Relaxed crystal structures

Cs2Tl2Pb (C2/c), relaxed in r2SCAN:
{"group": "C2/c", "cell": {"a": 13.145, "b": 8.494, "c": 8.714, "beta": 109.54}, "sites": [["Cs", "8f", 0.1776, 0.0541, 0.1562], ["Tl", "8f", 0.0655, 0.3673, 0.4376], ["Pb", "4e", 0, 0.6955, 0.25]]}

Pb3InTe4 (Pm-3m), relaxed in r2SCAN:
{"group": "Pm-3m", "cell": {"a": 6.476}, "sites": [["In", "1a", 0, 0, 0], ["Pb", "3c", 0, 0.5, 0.5], ["Te", "1b", 0.5, 0.5, 0.5], ["Te", "3d", 0.5, 0, 0]]}

TlPb3Te4 (Pm-3m), relaxed in r2SCAN:
{"group": "Pm-3m", "cell": {"a": 6.506}, "sites": [["Tl", "1a", 0, 0, 0], ["Pb", "3c", 0, 0.5, 0.5], ["Te", "1b", 0.5, 0.5, 0.5], ["Te", "3d", 0.5, 0, 0]]}

Tl4Pb8Bi4HTe16 (I4mm), no spin, relaxed in r2SCAN:
{"group": "I4mm", "cell": {"a": 13.006, "c": 13.138}, "sites": [["Tl", "2a", 0, 0, 0.974], ["Tl", "2a", 0, 0, 0.5101], ["Tl", "4b", 0, 0.5, 0.0002], ["Bi", "8c", 0.2499, 0.2499, 0.0004], ["Pb", "8d", 0.2558, 0, 0.2511], ["Pb", "8d", 0.2523, 0, 0.7503], ["Te", "8c", 0.2501, 0.2501, 0.2496], ["Te", "8d", 0.2486, 0, 0.0004], ["Te", "8d", 0.2499, 0, 0.4994], ["Te", "2a", 0, 0, 0.2654], ["Te", "2a", 0, 0, 0.7445], ["Te", "4b", 0, 0.5, 0.2502], ["H", "2a", 0, 0, 0.1343]]}

TlPb2BiTe4 (P4/mmm), relaxed in r2SCAN:
{"group": "P4/mmm", "cell": {"a": 6.485, "c": 6.524}, "sites": [["Tl", "1a", 0, 0, 0], ["Bi", "1c", 0.5, 0.5, 0], ["Pb", "2e", 0, 0.5, 0.5], ["Te", "1d", 0.5, 0.5, 0.5], ["Te", "1b", 0, 0, 0.5], ["Te", "2f", 0, 0.5, 0]]}

Pb3BiTe4 (Pm-3m), relaxed in r2SCAN:
{"group": "Pm-3m", "cell": {"a": 6.526}, "sites": [["Bi", "1a", 0, 0, 0], ["Pb", "3c", 0, 0.5, 0.5], ["Te", "1b", 0.5, 0.5, 0.5], ["Te", "3d", 0.5, 0, 0]]}

NaPb8Sn18Te27 (Fm-3m), relaxed in r2SCAN:
{"group": "Fm-3m", "cell": {"a": 19.237}, "sites": [["Na", "4a", 0, 0, 0], ["Sn", "48h", 0, 0.1653, 0.1653], ["Sn", "24e", 0.3337, 0, 0], ["Pb", "32f", 0.333, 0.333, 0.333], ["Te", "24e", 0.1691, 0, 0], ["Te", "32f", 0.164, 0.164, 0.164], ["Te", "48i", 0.5, 0.1671, 0.1671], ["Te", "4b", 0.5, 0.5, 0.5]]}

NaPb8Sn18HTe27 (Cm), no spin, relaxed in r2SCAN:
{"group": "Cm", "cell": {"a": 23.63, "b": 13.613, "c": 13.792, "beta": 124.58}, "sites": [["Na", "2a", 0, 0, 0], ["Pb", "2a", 0.3112, 0, 0.9821], ["Pb", "2a", 0.3372, 0, 0.6743], ["Pb", "2a", 0.6695, 0, 0.0064], ["Pb", "2a", 0.6813, 0, 0.3569], ["Pb", "4b", 0.1691, 0.1692, 0.6726], ["Pb", "4b", 0.3361, 0.3318, 0.3382], ["Sn", "2a", 0.0031, 0, 0.3394], ["Sn", "2a", 0.3345, 0, 0.342], ["Sn", "2a", 0.667, 0, 0.6749], ["Sn", "2a", 0.9974, 0, 0.6785], ["Sn", "4b", 0.0028, 0.3238, 0.0075], ["Sn", "4b", 0.0039, 0.339, 0.6724], ["Sn", "4b", 0.005, 0.3294, 0.3436], ["Sn", "4b", 0.1699, 0.1645, 0.3404], ["Sn", "4b", 0.1697, 0.1652, 0.0145], ["Sn", "4b", 0.338, 0.3342, 0.6813], ["Sn", "4b", 0.3399, 0.3328, 0.0117], ["H", "2a", 0.4264, 0, 0.1018], ["Te", "2a", 0.1557, 0, 0.8197], ["Te", "2a", 0.1615, 0, 0.4854], ["Te", "2a", 0.1669, 0, 0.16], ["Te", "2a", 0.4972, 0, 0.4928], ["Te", "2a", 0.4984, 0, 0.8218], ["Te", "2a", 0.5125, 0, 0.1645], ["Te", "2a", 0.8281, 0, 0.821], ["Te", "2a", 0.8328, 0, 0.1566], ["Te", "2a", 0.837, 0, 0.5009], ["Te", "4b", 0.1611, 0.3294, 0.1567], ["Te", "4b", 0.1614, 0.336, 0.8219], ["Te", "4b", 0.1627, 0.3301, 0.4889], ["Te", "4b", 0.3276, 0.1649, 0.4881], ["Te", "4b", 0.3276, 0.1677, 0.1533], ["Te", "4b", 0.3329, 0.1697, 0.8288], ["Te", "4b", 0.495, 0.3332, 0.8207], ["Te", "4b", 0.4957, 0.3299, 0.1585], ["Te", "4b", 0.498, 0.3339, 0.4875]]}

Pt3PbSn5 (Imm2), relaxed in PBEsol:
{"group": "Imm2", "cell": {"a": 4.576, "b": 13.834, "c": 6.5}, "sites": [["Pt", "2a", 0, 0, 0.01], ["Pt", "4d", 0, 0.3282, 0.9819], ["Pb", "2b", 0, 0.5, 0.2443], ["Sn", "4d", 0, 0.1682, 0.2383], ["Sn", "2b", 0, 0.5, 0.7495], ["Sn", "4d", 0, 0.1656, 0.7373]]}

Pt2PbSn3 (Pn-3m), relaxed in r2SCAN:
{"group": "Pn-3m", "origin": 2, "cell": {"a": 6.547}, "sites": [["Pt", "4b", 0, 0, 0], ["Pb", "2a", 0.25, 0.25, 0.25], ["Sn", "6d", 0.25, 0.75, 0.75]]}

Pt3PbSn5 (C2/c), relaxed in r2SCAN:
{"group": "C2/c", "cell": {"a": 6.528, "b": 19.594, "c": 9.241, "beta": 135.06}, "sites": [["Pt", "4a", 0, 0, 0], ["Pt", "8f", 0.4809, 0.1695, 0.9896], ["Pb", "4e", 0, 0.0856, 0.25], ["Sn", "4e", 0, 0.2508, 0.25], ["Sn", "4e", 0, 0.4165, 0.25], ["Sn", "4e", 0, 0.5833, 0.25], ["Sn", "4e", 0, 0.7479, 0.25], ["Sn", "4e", 0, 0.9167, 0.25]]}

Pt2In3Pb (Pn-3m), relaxed in PBEsol:
{"group": "Pn-3m", "origin": 2, "cell": {"a": 6.463}, "sites": [["Pt", "4b", 0, 0, 0], ["Pb", "2a", 0.25, 0.25, 0.25], ["In", "6d", 0.25, 0.75, 0.75]]}

PbPtTe (P213), relaxed in PBEsol:
{"group": "P2_13", "cell": {"a": 6.616}, "sites": [["Pt", "4a", 0.991, 0.991, 0.991], ["Pb", "4a", 0.6333, 0.6333, 0.6333], ["Te", "4a", 0.3713, 0.3713, 0.3713]]}

PbPtTe (P213), relaxed in r2SCAN:
{"group": "P2_13", "cell": {"a": 6.672}, "sites": [["Pt", "4a", 0.9923, 0.9923, 0.9923], ["Pb", "4a", 0.6326, 0.6326, 0.6326], ["Te", "4a", 0.3715, 0.3715, 0.3715]]}

Pt2PbSb (Pmmn), relaxed in r2SCAN:
{"group": "Pmmn", "origin": 2, "cell": {"a": 4.262, "b": 5.519, "c": 7.346}, "sites": [["Pt", "4e", 0.25, 0.0005, 0.2315], ["Pb", "2a", 0.25, 0.25, 0.581], ["Sb", "2b", 0.25, 0.75, 0.9119]]}

Pt3PbSn5 (Imm2), relaxed in r2SCAN:
{"group": "Imm2", "cell": {"a": 4.592, "b": 13.917, "c": 6.531}, "sites": [["Pt", "2a", 0, 0, 0.01], ["Pt", "4d", 0, 0.3277, 0.9793], ["Pb", "2b", 0, 0.5, 0.2428], ["Sn", "4d", 0, 0.1682, 0.2359], ["Sn", "2b", 0, 0.5, 0.7486], ["Sn", "4d", 0, 0.1659, 0.735]]}

Pt3PbSn5 (Cmce), relaxed in r2SCAN:
{"group": "Cmce", "cell": {"a": 38.536, "b": 6.556, "c": 6.548}, "sites": [["Pt", "8d", 0.0467, 0, 0], ["Pt", "8d", 0.374, 0, 0], ["Pt", "8d", 0.2089, 0, 0], ["Pb", "8f", 0, 0.332, 0.1677], ["Sn", "16g", 0.0842, 0.2484, 0.2515], ["Sn", "16g", 0.1673, 0.2503, 0.2498], ["Sn", "8e", 0.25, 0.2499, 0.25]]}

Pt3PbSn5 (P4/nmm), relaxed in r2SCAN:
{"group": "P4/nmm", "origin": 2, "cell": {"a": 4.615, "c": 19.587}, "sites": [["Pt", "2c", 0.25, 0.25, 0.0983], ["Pt", "2c", 0.25, 0.25, 0.4189], ["Pt", "2c", 0.25, 0.25, 0.7433], ["Pb", "2a", 0.75, 0.25, 0], ["Sn", "2b", 0.75, 0.25, 0.5], ["Sn", "4f", 0.75, 0.25, 0.1729], ["Sn", "4f", 0.75, 0.25, 0.3366]]}
